Relaxed structures from a DFT study of a vacancy of N beside a vacancy of N in free-standing monolayer h-BN

They can include metastable forms and reference structures, such as a clean host or a free molecule. Learned potentials proposed many of the starting structures, and made any amorphous part.

A slab (B81N79, charge +2), relaxed in r2SCAN+rVV10:
160
Lattice="22.4948 0 0 -11.2474 19.4811 0 0 0 16" pbc="T T F"
B 4.999 0 7.987
B 7.499 0.003 7.983
B 10.003 0.004 7.981
B 12.509 0.007 7.982
B 15.016 0.011 7.983
B 17.524 0.016 7.983
B 20.034 0.031 7.986
N 2.413 1.433 7.986
N 4.959 1.443 7.985
N 7.481 1.445 7.983
N 9.997 1.447 7.983
N 12.511 1.45 7.985
N 15.03 1.456 7.986
N 17.561 1.467 7.986
N 20.144 1.529 7.987
B 1.182 2.139 7.987
B -1.134 2.233 7.989
B 3.715 2.161 7.985
B 6.232 2.163 7.984
B 8.742 2.165 7.984
B 11.25 2.167 7.986
B 13.758 2.171 7.988
B 16.27 2.177 7.988
B 18.792 2.182 7.989
N 1.167 3.559 7.987
N 3.704 3.593 7.985
N 6.223 3.602 7.985
N 8.736 3.606 7.988
N 11.247 3.609 7.991
N 13.757 3.612 7.994
N 16.268 3.615 7.995
N 18.787 3.614 7.994
B -0.055 4.281 7.991
B 2.474 4.314 7.987
B 4.981 4.322 7.986
B 7.487 4.326 7.988
B 9.991 4.328 7.992
B 12.494 4.332 7.996
B 14.995 4.337 7.999
B 17.486 4.35 7.999
B 19.922 4.4 7.997
N -0.052 5.7 7.995
N 2.464 5.74 7.989
N -2.491 5.772 8.004
N 4.974 5.758 7.988
N 7.483 5.765 7.991
N 9.989 5.769 7.997
N 12.494 5.772 8.003
N 14.998 5.774 8.006
N 17.499 5.776 8.007
B -1.252 6.51 8.002
B 1.229 6.464 7.993
B 3.735 6.481 7.989
B 6.237 6.487 7.99
B 8.739 6.49 7.996
B 11.239 6.492 8.003
B 13.737 6.497 8.008
B 16.232 6.505 8.01
B 18.72 6.516 8.009
N -3.751 7.937 8.013
N -1.253 7.925 8.005
N 1.23 7.901 7.996
N 3.732 7.917 7.991
N 6.235 7.926 7.992
N 8.738 7.931 7.999
N 11.241 7.934 8.007
N 13.743 7.936 8.014
N 16.244 7.938 8.016
B 2.49 8.643 7.994
B 4.99 8.65 7.992
B -2.505 8.667 8.011
B 0 8.658 8.001
B 7.49 8.652 7.996
B 9.99 8.654 8.004
B 12.488 8.656 8.012
B 14.986 8.662 8.017
B 17.485 8.668 8.017
N -5 10.101 8.018
N -2.499 10.097 8.012
N 0 10.091 8.002
N 2.493 10.084 7.994
N 4.992 10.091 7.992
N 7.492 10.095 7.996
N 9.992 10.097 8.005
N 12.492 10.099 8.014
N 14.993 10.101 8.019
B -3.752 10.827 8.015
B -1.248 10.825 8.006
B 1.252 10.821 7.997
B 3.747 10.817 7.993
B 6.245 10.818 7.993
B 8.743 10.816 8
B 11.241 10.816 8.009
B 13.741 10.819 8.017
B 16.241 10.824 8.019
N -6.249 12.265 8.016
N -3.748 12.265 8.012
N -1.246 12.264 8.004
N 1.254 12.262 7.996
N 3.752 12.262 7.991
N 6.25 12.265 7.992
N 8.746 12.264 7.998
N 11.245 12.263 8.008
N 13.745 12.263 8.015
B -4.998 12.987 8.012
B -2.496 12.99 8.005
B 0.006 12.99 7.998
B 2.506 12.989 7.992
B 5.003 12.988 7.99
B 7.499 12.984 7.994
B 9.996 12.978 8.002
B 12.495 12.977 8.01
B 14.995 12.982 8.014
N -7.499 14.429 8.009
N -4.998 14.432 8.006
N -2.495 14.432 7.999
N 0.008 14.433 7.993
N 2.511 14.435 7.989
N 5.012 14.439 7.987
N 7.507 14.437 7.991
N 10 14.431 7.998
N 12.497 14.428 8.006
B -6.246 15.147 8.004
B 8.754 15.147 7.992
B 11.25 15.134 8
B 13.749 15.138 8.005
B -3.745 15.153 7.998
B -1.243 15.156 7.992
B 1.26 15.157 7.989
B 3.761 15.158 7.986
B 6.26 15.159 7.987
N -8.748 16.594 7.999
N -6.252 16.597 7.997
N -3.749 16.599 7.991
N -1.243 16.6 7.986
N 1.265 16.603 7.984
N 3.772 16.609 7.984
N 6.277 16.617 7.985
N 8.766 16.61 7.989
N 11.253 16.596 7.995
B -7.493 17.307 7.996
B -4.995 17.317 7.991
B -2.494 17.32 7.985
B 0.01 17.322 7.983
B 2.514 17.325 7.983
B 5.018 17.328 7.983
B 7.521 17.331 7.985
B 10.011 17.299 7.99
B 12.504 17.284 7.996
N -9.993 18.767 7.992
N -7.509 18.762 7.99
N -5.007 18.764 7.986
N -2.5 18.765 7.981
N 0.011 18.767 7.981
N 2.523 18.772 7.982
N 5.037 18.781 7.982
N 7.552 18.804 7.984
N 10.024 18.793 7.988
B 11.273 19.386 7.989
B -8.734 19.47 7.989

A slab (B81N79), relaxed in r2SCAN+rVV10:
160
Lattice="22.4948 0 0 -11.2474 19.4811 0 0 0 16" pbc="T T F"
N 5.044 1.404 7.505
N 7.528 1.421 7.539
B 3.788 2.109 7.536
B 6.277 2.139 7.52
N 6.248 3.583 7.533
N -7.411 18.711 7.526
N -4.939 18.725 7.538
B -6.179 19.445 7.516
N 2.567 1.364 7.555
N 10.012 1.434 7.641
B 1.231 1.885 7.637
B 8.763 2.155 7.584
N 3.747 3.542 7.566
N 8.741 3.602 7.584
B 2.457 4.183 7.632
B 4.988 4.288 7.559
B 7.489 4.319 7.561
N 4.968 5.73 7.591
N 7.474 5.765 7.58
B 3.696 6.413 7.644
B 6.217 6.474 7.594
B 8.719 6.501 7.618
N 6.221 7.922 7.622
N 8.72 7.949 7.632
B 7.47 8.666 7.632
N -8.705 16.596 7.615
N -6.195 16.56 7.598
N -3.702 16.562 7.641
B -9.944 17.343 7.633
B -7.437 17.279 7.575
B -4.946 17.282 7.588
N -2.457 18.736 7.614
N -9.91 18.775 7.609
B -8.637 19.422 7.555
B -3.701 19.457 7.559
B 0.225 0.214 7.676
B 11.247 2.168 7.717
N 1.212 3.368 7.668
N 11.223 3.614 7.721
B 9.978 4.336 7.65
N 2.442 5.641 7.669
N 9.969 5.783 7.657
B 11.211 6.515 7.734
N 3.713 7.868 7.68
N 11.214 7.961 7.727
B 2.458 8.573 7.742
B 4.964 8.626 7.663
B 9.968 8.683 7.674
N 4.985 10.082 7.695
N 7.483 10.118 7.655
N 9.977 10.132 7.676
B 3.736 10.794 7.743
B 6.235 10.835 7.685
B 8.731 10.858 7.668
B 11.227 10.86 7.708
N 6.259 12.294 7.713
N 8.748 12.313 7.683
N 11.238 12.309 7.698
N 13.74 12.29 7.742
B -7.49 12.989 7.74
B 7.508 13.046 7.707
B 9.997 13.047 7.691
B 12.494 13.024 7.707
N -7.476 14.427 7.683
N -4.965 14.401 7.711
N 7.537 14.51 7.731
N 10.013 14.504 7.698
N 12.505 14.471 7.683
B -6.211 15.124 7.663
B -3.71 15.118 7.702
B -8.722 15.16 7.66
B 11.264 15.223 7.687
B 8.787 15.265 7.722
N -1.209 16.569 7.714
N 8.823 16.742 7.744
N 11.281 16.681 7.681
B -2.455 17.29 7.654
B 0.037 17.302 7.739
B 10.079 17.5 7.72
N 0.032 18.749 7.721
N 10.146 19.015 7.742
B -1.217 19.468 7.656
B 12.52 0.002 7.78
B 20.138 0.283 7.846
N 12.496 1.448 7.794
B -0.067 4.014 7.764
B 12.455 4.348 7.829
N -0.08 5.54 7.821
N 12.453 5.794 7.83
B 1.172 6.331 7.753
N 1.208 7.81 7.782
B 12.462 8.688 7.789
N -0.004 10.022 7.845
N 2.487 10.037 7.767
N 12.472 10.132 7.758
B 1.245 10.765 7.808
B 13.728 10.848 7.787
N -3.73 12.231 7.827
N -1.23 12.217 7.832
N 1.266 12.223 7.811
N -6.242 12.26 7.792
N 3.763 12.254 7.767
B -2.475 12.948 7.806
B 0.021 12.949 7.812
B -4.978 12.961 7.778
B 2.515 12.969 7.794
B 5.012 13.01 7.752
N -2.464 14.394 7.754
N 0.033 14.4 7.79
N 2.534 14.423 7.801
N 5.04 14.469 7.776
B -1.214 15.122 7.753
B 1.282 15.138 7.792
B 3.783 15.172 7.798
B 6.291 15.231 7.768
N 1.289 16.587 7.782
N 3.797 16.622 7.814
N 6.321 16.693 7.799
B 2.537 17.326 7.806
B 5.049 17.372 7.828
B 7.579 17.47 7.796
N 2.531 18.772 7.824
B 15.023 0.028 7.891
B 17.548 0.086 7.93
B 13.727 2.182 7.905
N 13.693 3.626 7.939
B 13.692 6.524 7.934
N -1.274 7.825 7.937
N 13.704 7.966 7.889
B -0.025 8.56 7.851
B 14.957 8.684 7.935
N -2.497 10.045 7.918
N -5.01 10.093 7.931
N 14.974 10.122 7.861
B -3.743 10.787 7.896
B -1.243 10.764 7.866
B 16.238 10.822 7.864
N 5.05 18.817 7.878
N 7.615 18.944 7.854
N 14.983 1.468 7.97
N 20.077 1.787 7.984
B -1.576 3.076 7.979
B -1.298 6.355 7.983
N 16.198 7.964 8.05
B -2.512 8.594 7.987
B 17.466 8.657 8.031
N 17.483 1.512 8.084
B 16.208 2.207 8.109
B 14.914 4.361 8.087
N 14.927 5.805 8.082
N -3.785 7.921 8.09
B 18.693 2.272 8.207
N 16.14 3.642 8.226
N -2.584 5.724 8.208
B 16.172 6.531 8.154
B 18.679 6.488 8.222
B 19.809 4.297 8.318
N 17.404 5.815 8.307
B 17.349 4.384 8.376
N 18.557 3.669 8.495

A slab (B81N79, charge +1, net moment 1 μB), relaxed in r2SCAN+rVV10:
160
Lattice="22.4948 0 0 -11.2474 19.4811 0 0 0 16" pbc="T T F"
B 12.514 -0.001 7.979
B 15.017 0.017 7.987
B 17.539 0.052 7.999
B 0.199 0.175 8.016
B 20.121 0.187 8.009
N 2.533 1.372 8.016
N 5.02 1.409 8.009
N 7.511 1.424 7.996
N 10.002 1.434 7.985
N 12.493 1.444 7.984
N 14.988 1.461 7.993
N 17.491 1.494 8.007
N 20.084 1.719 8.014
B 1.204 1.887 8.015
B 3.769 2.113 8.012
B 6.262 2.141 8.003
B 8.752 2.155 7.992
B 11.24 2.165 7.986
B 13.727 2.177 7.991
B 16.211 2.198 8.005
B 18.686 2.243 8.017
B -1.566 2.875 8.016
N 1.169 3.385 8.013
N 3.725 3.547 8.011
N 6.234 3.584 8.005
N 8.731 3.6 7.997
N 11.221 3.61 7.992
N 13.703 3.62 7.998
N 16.172 3.636 8.014
N 18.609 3.664 8.027
B -0.037 4.127 8.013
B 2.453 4.202 8.012
B 4.98 4.291 8.008
B 7.481 4.317 8.002
B 9.972 4.332 7.997
B 12.455 4.343 7.998
B 19.825 4.344 8.024
B 14.927 4.357 8.008
B 17.374 4.386 8.023
N -0.073 5.586 8.011
N -2.556 5.736 8.021
N 2.441 5.654 8.01
N 4.965 5.731 8.009
N 7.47 5.761 8.006
N 9.966 5.777 8.003
N 12.457 5.787 8.004
N 14.944 5.797 8.013
N 17.429 5.806 8.024
B -1.281 6.415 8.013
B 1.199 6.373 8.008
B 3.706 6.424 8.008
B 6.219 6.474 8.008
B 8.718 6.496 8.007
B 11.209 6.509 8.006
B 13.696 6.518 8.01
B 16.18 6.529 8.018
B 18.684 6.5 8.021
N 1.215 7.831 8.004
N -3.776 7.924 8.015
N -1.266 7.855 8.008
N 3.716 7.874 8.006
N 6.222 7.919 8.009
N 8.72 7.942 8.01
N 11.215 7.953 8.011
N 13.71 7.958 8.013
N 16.208 7.958 8.016
B -2.511 8.619 8.008
B -0.013 8.592 8.002
B 2.471 8.592 8.002
B 4.971 8.629 8.006
B 7.472 8.66 8.01
B 9.968 8.674 8.012
B 12.462 8.68 8.013
B 14.958 8.681 8.014
B 17.467 8.662 8.014
N -0.001 10.04 7.995
N 2.49 10.047 7.996
N -5.008 10.095 8.009
N -2.497 10.059 8.001
N 4.987 10.08 8.003
N 7.483 10.109 8.01
N 9.977 10.121 8.014
N 12.473 10.123 8.015
N 14.976 10.117 8.013
B -3.746 10.799 8.002
B -1.243 10.782 7.994
B 1.25 10.781 7.991
B 3.741 10.799 7.997
B 6.238 10.828 8.005
B 8.732 10.845 8.013
B 11.227 10.848 8.016
B 13.726 10.841 8.014
B 16.235 10.823 8.01
N -3.734 12.238 7.997
N -1.232 12.227 7.987
N 1.265 12.231 7.984
N -6.245 12.26 8.007
N 3.761 12.253 7.991
N 6.258 12.283 8.002
N 8.747 12.298 8.012
N 11.238 12.295 8.017
N 13.739 12.282 8.015
B -7.495 12.985 8.011
B -4.984 12.966 8.001
B -2.48 12.957 7.989
B 0.019 12.958 7.982
B 2.514 12.972 7.984
B 5.012 13.001 7.994
B 7.507 13.027 8.006
B 9.996 13.026 8.014
B 12.492 13.01 8.016
N -7.482 14.425 8.011
N -4.973 14.406 7.999
N -2.471 14.401 7.985
N 0.028 14.406 7.977
N 2.529 14.423 7.979
N 5.034 14.458 7.99
N 7.532 14.489 8.004
N 10.011 14.483 8.014
N 12.502 14.458 8.017
B -6.22 15.126 8.006
B -3.719 15.124 7.991
B -1.221 15.128 7.979
B 1.278 15.139 7.976
B -8.728 15.151 8.015
B 3.779 15.163 7.983
B 6.285 15.206 7.996
B 8.782 15.232 8.009
B 11.261 15.197 8.016
N -8.715 16.592 8.017
N -6.208 16.565 8.007
N -3.713 16.568 7.991
N -1.217 16.574 7.977
N 1.284 16.587 7.973
N 3.792 16.614 7.981
N 6.313 16.67 7.995
N 8.815 16.709 8.008
N 11.276 16.657 8.016
B -9.953 17.326 8.018
B -7.449 17.279 8.013
B -4.958 17.287 7.999
B -2.466 17.294 7.984
B 0.03 17.303 7.975
B 2.531 17.32 7.977
B 5.041 17.351 7.988
B 7.568 17.424 8.002
B 10.072 17.449 8.013
N -7.431 18.716 8.015
N -4.956 18.731 8.001
N -2.47 18.74 7.985
N 0.024 18.75 7.976
N -9.926 18.767 8.019
N 2.528 18.767 7.979
N 5.047 18.8 7.99
N 7.605 18.904 8.003
N 10.132 18.967 8.013
B -8.655 19.421 8.017
B -6.195 19.448 8.008
B -3.715 19.46 7.994
B -1.228 19.469 7.982

A slab (B81N79, charge +2), relaxed in HSE06:
160
Lattice="22.4557 0 0 -11.2278 19.4472 0 0 0 16" pbc="T T F"
N -3.744 7.922 7.944
N 16.215 7.924 7.938
B 14.96 8.646 7.939
B 17.455 8.652 7.937
N -4.992 10.083 7.935
N 14.967 10.083 7.935
B -3.745 10.808 7.95
B 13.717 10.8 7.945
B 16.212 10.805 7.938
N -6.239 12.244 7.95
B 17.494 0.017 8.046
B 20 0.034 8.037
N 2.403 1.432 8.045
N 15.005 1.454 8.043
N 17.533 1.466 8.036
N 20.115 1.529 8.031
B 1.173 2.136 8.037
B -1.126 2.23 8.025
B 13.735 2.167 8.039
B 16.244 2.173 8.029
B 18.763 2.178 8.025
N 1.162 3.552 8.034
N 3.695 3.586 8.05
N 11.227 3.603 8.035
N 13.733 3.606 8.018
N 16.241 3.609 8.006
N 18.757 3.607 8.003
B -0.059 4.271 8.017
B 2.466 4.305 8.038
B 4.97 4.314 8.049
B 7.473 4.318 8.048
B 9.974 4.32 8.034
B 12.473 4.324 8.014
B 14.97 4.329 7.998
B 17.458 4.341 7.99
B 19.891 4.391 7.993
N -0.052 5.688 8.004
N 2.458 5.729 8.029
N 4.964 5.747 8.04
N -2.486 5.761 7.973
N 7.469 5.755 8.035
N 9.971 5.759 8.016
N 12.472 5.761 7.991
N 14.972 5.764 7.971
N 17.47 5.765 7.964
B -1.25 6.498 7.981
B 1.225 6.452 8.013
B 3.726 6.469 8.031
B 6.225 6.475 8.033
B 8.723 6.478 8.019
B 11.219 6.48 7.994
B 13.714 6.485 7.97
B 16.204 6.493 7.956
B 18.689 6.504 7.958
N -1.251 7.911 7.972
N 1.227 7.886 8.005
N 3.725 7.902 8.024
N 6.223 7.912 8.024
N 8.722 7.917 8.006
N 11.221 7.919 7.978
N 13.719 7.922 7.951
B 0 8.642 7.988
B 2.484 8.627 8.014
B 4.981 8.634 8.023
B 7.476 8.637 8.013
B 9.972 8.638 7.988
B 12.466 8.641 7.959
B -2.501 8.651 7.955
N -2.495 10.079 7.956
N 0 10.073 7.988
N 2.488 10.066 8.014
N 4.983 10.074 8.022
N 7.478 10.077 8.01
N 9.974 10.079 7.983
N 12.47 10.081 7.953
B -1.246 10.806 7.977
B 1.25 10.802 8.005
B 3.74 10.798 8.021
B 6.233 10.799 8.018
B 8.727 10.797 7.998
B 11.221 10.797 7.969
N -3.741 12.244 7.964
N -1.244 12.242 7.989
N 1.252 12.241 8.014
N 3.745 12.241 8.027
N 6.238 12.243 8.023
N 8.731 12.242 8.002
N 11.225 12.241 7.975
N 13.72 12.242 7.954
B -4.99 12.965 7.966
B -2.492 12.967 7.986
B 0.006 12.967 8.01
B 2.501 12.967 8.027
B 4.994 12.966 8.03
B 7.486 12.961 8.017
B 9.978 12.955 7.993
B 12.473 12.954 7.97
B 14.969 12.959 7.959
N -7.486 14.404 7.979
N -4.99 14.407 7.988
N -2.491 14.408 8.007
N 0.008 14.408 8.026
N 2.507 14.411 8.039
N 5.004 14.414 8.039
N 7.494 14.412 8.026
N 9.983 14.406 8.004
N 12.475 14.402 7.984
B -6.236 15.121 7.994
B -3.739 15.127 8.009
B -1.241 15.13 8.027
B 1.257 15.131 8.04
B 3.754 15.132 8.045
B 6.249 15.133 8.038
B 8.739 15.121 8.02
B 11.23 15.108 8
B 13.725 15.111 7.99
N -8.734 16.565 8.008
N -6.242 16.568 8.018
N -3.743 16.57 8.033
N -1.241 16.572 8.046
N 6.266 16.589 8.045
N 8.751 16.582 8.029
N 11.233 16.568 8.013
B -7.481 17.278 8.022
B -4.988 17.287 8.035
B -2.49 17.29 8.048
B 7.508 17.302 8.04
B 9.993 17.269 8.025
B 12.482 17.254 8.015
N -9.977 18.735 8.026
N -7.498 18.73 8.039
N 7.541 18.773 8.043
N 10.006 18.761 8.031
B 11.252 19.349 8.029
B -8.721 19.438 8.037
B 4.989 0 8.051
B 7.484 0.003 8.062
B 9.985 0.004 8.064
B 12.487 0.007 8.061
B 14.991 0.011 8.054
N 4.947 1.441 8.059
N 7.466 1.443 8.065
N 9.979 1.445 8.063
N 12.49 1.448 8.053
B 3.704 2.157 8.052
B 6.218 2.16 8.061
B 8.726 2.161 8.061
B 11.23 2.164 8.051
N 6.211 3.596 8.056
N 8.72 3.6 8.05
N 1.262 16.575 8.054
N 3.766 16.58 8.054
B 0.01 17.292 8.056
B 2.51 17.295 8.057
B 5.01 17.298 8.052
N -5 18.732 8.053
N -2.496 18.733 8.062
N 0.01 18.735 8.064
N 2.519 18.74 8.06
N 5.029 18.749 8.053

A slab (B81N79, charge +1, net moment 1 μB), relaxed in HSE06:
160
Lattice="22.4557 0 0 -11.2278 19.4472 0 0 0 16" pbc="T T F"
B 12.491 0.001 8.003
B 14.991 0.019 8.006
B 17.508 0.054 8.006
B 0.199 0.177 7.999
B 20.085 0.188 8.003
N 2.527 1.372 8
N 5.01 1.409 8.001
N 7.497 1.424 8.004
N 9.983 1.433 8.005
N 12.471 1.444 8.005
N 14.962 1.461 8.006
N 17.46 1.494 8.006
N 20.048 1.718 8.004
B 1.202 1.885 8
B 3.761 2.111 8.001
B 6.25 2.139 8.003
B 8.735 2.153 8.005
B 11.219 2.163 8.005
B 13.702 2.175 8.006
B 16.182 2.196 8.006
B 18.653 2.241 8.005
B -1.569 2.868 8.003
N 1.166 3.379 8.001
N 3.717 3.542 8.001
N 6.221 3.579 8.002
N 8.715 3.596 8.004
N 11.2 3.606 8.005
N 13.678 3.616 8.005
N 16.143 3.632 8.003
N 18.576 3.661 8.003
B -0.036 4.122 8.002
B 2.446 4.195 8.001
B 4.969 4.285 8.001
B 7.466 4.312 8.002
B 9.953 4.326 8.004
B 12.432 4.338 8.004
B 19.787 4.341 8.002
B 14.899 4.352 8.002
B 17.342 4.38 8.002
N -0.074 5.577 8.002
N 2.436 5.645 8.001
N -2.553 5.729 8
N 4.955 5.723 8
N 7.456 5.753 8
N 9.947 5.769 8.001
N 12.434 5.779 8.001
N 14.916 5.789 7.999
N 17.397 5.798 7.999
B -1.279 6.405 8.001
B 1.195 6.363 8.002
B 3.698 6.414 8
B 6.206 6.465 7.999
B 8.701 6.487 7.999
B 11.188 6.5 8
B 13.671 6.509 7.999
B 16.151 6.52 7.998
B 18.65 6.491 7.999
N -1.264 7.843 8.001
N 1.212 7.819 8.002
N -3.771 7.913 7.998
N 3.708 7.862 8
N 6.209 7.907 7.997
N 8.703 7.93 7.996
N 11.194 7.941 7.997
N 13.685 7.947 7.996
N 16.179 7.947 7.996
B -2.507 8.606 8
B -0.013 8.578 8.003
B 2.465 8.579 8.002
B 4.961 8.616 7.999
B 7.458 8.647 7.996
B 17.435 8.649 7.997
B 9.949 8.662 7.995
B 12.438 8.668 7.996
B 14.931 8.668 7.996
N -2.494 10.043 8.002
N -0.001 10.024 8.004
N 2.484 10.031 8.003
N -5 10.079 7.998
N 4.977 10.065 8
N 7.469 10.093 7.996
N 9.958 10.106 7.994
N 12.45 10.108 7.994
N 14.948 10.102 7.995
B -3.74 10.782 8
B -1.241 10.765 8.003
B 1.247 10.763 8.004
B 3.733 10.782 8.002
B 6.225 10.812 7.998
B 8.715 10.829 7.995
B 11.206 10.831 7.994
B 13.701 10.824 7.994
B 16.206 10.807 7.997
N -6.235 12.241 7.997
N -3.729 12.219 8.002
N -1.231 12.207 8.004
N 1.262 12.211 8.004
N 3.754 12.234 8.003
N 6.246 12.264 8
N 8.73 12.279 7.995
N 11.217 12.277 7.994
N 13.713 12.263 7.994
B -4.976 12.945 8
B -2.476 12.936 8.003
B 0.018 12.937 8.004
B -7.483 12.965 7.996
B 2.509 12.952 8.004
B 5.002 12.981 8.002
B 7.493 13.008 7.998
B 9.977 13.007 7.995
B 12.469 12.99 7.994
N -7.471 14.402 7.996
N -4.965 14.382 8.001
N -2.467 14.378 8.003
N 0.028 14.382 8.002
N 2.524 14.4 8.003
N 5.025 14.435 8.004
N 12.479 14.435 7.994
N 7.518 14.467 8
N 9.992 14.461 7.996
B -8.714 15.127 7.995
B -6.21 15.102 7.999
B -3.713 15.1 8.002
B -1.219 15.103 8.002
B 1.275 15.115 8.002
B 3.772 15.139 8.004
B 6.274 15.183 8.003
B 8.765 15.209 7.999
B 11.241 15.174 7.995
N -6.198 16.538 7.999
N -3.707 16.541 8.003
N -1.215 16.547 8.001
N -8.701 16.565 7.995
N 1.281 16.56 8.001
N 3.785 16.587 8.004
N 6.302 16.643 8.005
N 11.255 16.631 7.996
N 8.799 16.683 8
B -9.937 17.299 7.996
B -7.437 17.252 7.997
B -4.95 17.259 8.002
B -2.462 17.266 8.003
B 0.029 17.275 8.001
B 2.526 17.292 8.003
B 5.032 17.323 8.006
B 7.555 17.396 8.004
B 10.053 17.423 7.999
N -9.91 18.737 7.997
N -7.419 18.686 7.998
N -4.948 18.7 8.002
N -2.466 18.709 8.004
N 0.024 18.719 8.002
N 2.523 18.736 8.004
N 5.038 18.77 8.006
N 7.592 18.873 8.005
N 10.114 18.937 8.001
B -8.641 19.39 7.998
B -6.185 19.416 8.001
B -3.71 19.428 8.004
B -1.226 19.437 8.003

A slab (B81N79), relaxed in HSE06:
160
Lattice="22.4557 0 0 -11.2278 19.4472 0 0 0 16" pbc="T T F"
N 5.034 1.403 7.547
N 2.561 1.363 7.572
N 7.512 1.421 7.587
B 1.228 1.883 7.634
B 3.78 2.107 7.563
B 6.264 2.137 7.567
B 8.745 2.153 7.629
N 3.739 3.537 7.587
N 6.235 3.579 7.578
N 8.722 3.597 7.634
B 2.451 4.176 7.633
B 4.977 4.282 7.59
B 7.473 4.313 7.609
N 4.958 5.722 7.615
N 7.459 5.757 7.625
B 3.687 6.403 7.648
B 6.204 6.465 7.626
N 6.208 7.91 7.646
N -6.186 16.533 7.624
N -8.692 16.569 7.631
B -9.929 17.314 7.639
B -7.427 17.251 7.601
B -4.94 17.254 7.618
N -9.895 18.744 7.615
N -7.4 18.68 7.56
N -4.932 18.694 7.58
N -2.455 18.705 7.643
B -8.624 19.39 7.575
B -6.17 19.413 7.557
B -3.697 19.425 7.6
B 0.223 0.214 7.669
N 9.991 1.433 7.675
B 11.224 2.165 7.743
N 1.208 3.362 7.658
B -0.066 4.01 7.741
B 9.957 4.33 7.694
N 2.436 5.632 7.662
N 9.948 5.774 7.702
B 1.168 6.321 7.731
B 8.701 6.492 7.664
N 3.704 7.856 7.675
N 8.702 7.937 7.673
B 2.451 8.56 7.721
B 4.952 8.613 7.668
B 7.454 8.653 7.662
B 9.947 8.67 7.712
N 2.48 10.021 7.738
N 4.974 10.066 7.689
N 7.467 10.102 7.674
N 9.956 10.117 7.707
B 3.727 10.777 7.72
B 6.221 10.818 7.687
B 8.713 10.841 7.69
B 11.204 10.843 7.733
N 3.754 12.234 7.736
N 6.246 12.274 7.704
N 8.73 12.293 7.695
N 11.216 12.29 7.717
B -7.48 12.968 7.746
B 5.001 12.989 7.728
B 7.493 13.026 7.704
B 9.976 13.026 7.703
B 12.469 13.004 7.721
N -7.466 14.403 7.694
N -4.958 14.377 7.714
N -2.462 14.37 7.741
N 5.029 14.446 7.745
N 12.48 14.448 7.693
N 7.521 14.487 7.718
N 9.993 14.481 7.701
B -8.71 15.135 7.672
B -6.203 15.099 7.677
B -3.706 15.093 7.704
B -1.214 15.097 7.737
B 6.278 15.206 7.743
B 8.769 15.241 7.714
B 11.242 15.199 7.69
N -3.697 16.534 7.659
N -1.208 16.542 7.711
N 8.806 16.715 7.728
N 11.258 16.654 7.678
B -2.453 17.261 7.67
B 0.035 17.274 7.731
B 10.059 17.472 7.708
N 0.03 18.718 7.726
N 10.127 18.983 7.725
B -1.218 19.436 7.68
B 12.497 0.004 7.78
B 20.101 0.284 7.821
N 12.472 1.446 7.804
N 11.2 3.609 7.754
N -0.081 5.531 7.792
B 11.187 6.506 7.772
N 1.203 7.797 7.754
N 11.191 7.95 7.764
B -0.027 8.546 7.816
B 12.437 8.675 7.815
N -0.006 10.006 7.806
N 12.447 10.117 7.781
B -1.243 10.747 7.829
B 1.24 10.748 7.771
B 13.701 10.831 7.799
N -6.234 12.241 7.788
N -3.726 12.211 7.807
N -1.229 12.197 7.797
N 1.262 12.203 7.771
N 13.713 12.271 7.753
B -4.971 12.939 7.771
B -2.472 12.926 7.782
B 0.019 12.928 7.776
B 2.508 12.948 7.757
N 0.032 14.376 7.76
N 2.528 14.4 7.763
B 1.278 15.113 7.76
B 3.775 15.147 7.763
N 1.286 16.559 7.758
N 3.789 16.595 7.781
N 6.309 16.666 7.77
B 2.531 17.297 7.781
B 5.038 17.343 7.797
B 7.564 17.442 7.771
N 2.525 18.74 7.808
N 7.601 18.913 7.826
B 14.995 0.029 7.871
B 17.516 0.087 7.902
B 13.702 2.179 7.906
B -1.578 3.067 7.944
N 13.666 3.621 7.945
B 12.43 4.342 7.852
N 12.428 5.786 7.857
B -1.297 6.345 7.947
B 13.666 6.515 7.949
N -1.273 7.812 7.901
N 13.677 7.955 7.906
B 14.928 8.671 7.938
N -2.495 10.029 7.884
N -5.003 10.078 7.913
N 14.945 10.107 7.864
B -3.738 10.77 7.871
B 16.208 10.805 7.857
N 5.04 18.785 7.851
N 14.955 1.467 7.956
N 20.041 1.786 7.952
N 16.169 7.952 8.041
B -2.509 8.58 7.953
B 17.434 8.644 8.012
N 17.451 1.51 8.056
B 16.179 2.204 8.088
B 14.886 4.355 8.084
N 14.899 5.797 8.082
B 16.143 6.522 8.144
N -3.78 7.909 8.062
B 18.66 2.27 8.171
N 16.111 3.636 8.208
N -2.582 5.717 8.169
B 18.646 6.479 8.191
B 19.77 4.293 8.27
B 17.318 4.379 8.348
N 17.373 5.807 8.284
N 18.524 3.665 8.453
